Relaxed crystal structures

WMoO3 (R3c), relaxed in r2SCAN+U:
{"group": "R3c", "cell": {"a": 5.212, "c": 15.287}, "sites": [["W", "6a", 0, 0, 0.343], ["Mo", "6a", 0, 0, 0.1571], ["O", "18b", 0.3159, 0.0016, 0.2506]]}

TaMoO4 (Cmmm), relaxed in r2SCAN+U:
{"group": "Cmmm", "cell": {"a": 6.831, "b": 6.749, "c": 3.122}, "sites": [["Mo", "2a", 0, 0, 0], ["Ta", "2c", 0.5, 0, 0.5], ["O", "4g", 0.3137, 0, 0], ["O", "4j", 0, 0.2105, 0.5]]}

MoO (P42/mmc), relaxed in r2SCAN+U:
{"group": "P4_2/mmc", "cell": {"a": 3.137, "c": 5.81}, "sites": [["Mo", "2c", 0, 0.5, 0], ["O", "2e", 0, 0, 0.25]]}
